Relaxed crystal structures

Cs2NaInBr6 (Fm-3m), relaxed in HSEsol:
{"group": "Fm-3m", "cell": {"a": 11.054}, "sites": [["Cs", "8c", 0.25, 0.25, 0.25], ["Na", "4a", 0, 0, 0], ["In", "4b", 0.5, 0.5, 0.5], ["Br", "24e", 0.26, 0, 0]]}

Fr2NaInCl6 (Fm-3m), relaxed in HSEsol:
{"group": "Fm-3m", "cell": {"a": 10.569}, "sites": [["Fr", "8c", 0.25, 0.25, 0.25], ["Na", "4a", 0, 0, 0], ["In", "4b", 0.5, 0.5, 0.5], ["Cl", "24e", 0.2628, 0, 0]]}

Fr2ScInCl6 (Fm-3m), relaxed in HSEsol:
{"group": "Fm-3m", "cell": {"a": 10.944}, "sites": [["Fr", "8c", 0.25, 0.25, 0.25], ["In", "4a", 0, 0, 0], ["Sc", "4b", 0.5, 0.5, 0.5], ["Cl", "24e", 0.2743, 0, 0]]}

Fr2InCmCl6 (Fm-3m), relaxed in HSEsol:
{"group": "Fm-3m", "cell": {"a": 11.367}, "sites": [["Fr", "8c", 0.25, 0.25, 0.25], ["In", "4a", 0, 0, 0], ["Cm", "4b", 0.5, 0.5, 0.5], ["Cl", "24e", 0.2649, 0, 0]]}

La6In2BCl (Fm-3m), relaxed in HSEsol:
{"group": "Fm-3m", "cell": {"a": 10.78}, "sites": [["In", "8c", 0.25, 0.25, 0.25], ["Cl", "4a", 0, 0, 0], ["B", "4b", 0.5, 0.5, 0.5], ["La", "24e", 0.2606, 0, 0]]}

Ba2Pd6InB (Fm-3m), relaxed in r2SCAN:
{"group": "Fm-3m", "cell": {"a": 9.525}, "sites": [["Ba", "8c", 0.25, 0.25, 0.25], ["In", "4a", 0, 0, 0], ["B", "4b", 0.5, 0.5, 0.5], ["Pd", "24e", 0.2826, 0, 0]]}

LiPd6In2B (Fm-3m), relaxed in r2SCAN:
{"group": "Fm-3m", "cell": {"a": 8.486}, "sites": [["In", "8c", 0.25, 0.25, 0.25], ["Li", "4a", 0, 0, 0], ["B", "4b", 0.5, 0.5, 0.5], ["Pd", "24e", 0.2591, 0, 0]]}

Fr2AgInCl6 (Fm-3m), relaxed in HSEsol:
{"group": "Fm-3m", "cell": {"a": 10.45}, "sites": [["Fr", "8c", 0.25, 0.25, 0.25], ["Ag", "4a", 0, 0, 0], ["In", "4b", 0.5, 0.5, 0.5], ["Cl", "24e", 0.2593, 0, 0]]}

Fr2KInCl6 (Fm-3m), relaxed in HSEsol:
{"group": "Fm-3m", "cell": {"a": 10.927}, "sites": [["Fr", "8c", 0.25, 0.25, 0.25], ["K", "4a", 0, 0, 0], ["In", "4b", 0.5, 0.5, 0.5], ["Cl", "24e", 0.2713, 0, 0]]}

Fr2LiInCl6 (Fm-3m), relaxed in HSEsol:
{"group": "Fm-3m", "cell": {"a": 10.298}, "sites": [["Fr", "8c", 0.25, 0.25, 0.25], ["Li", "4a", 0, 0, 0], ["In", "4b", 0.5, 0.5, 0.5], ["Cl", "24e", 0.2557, 0, 0]]}
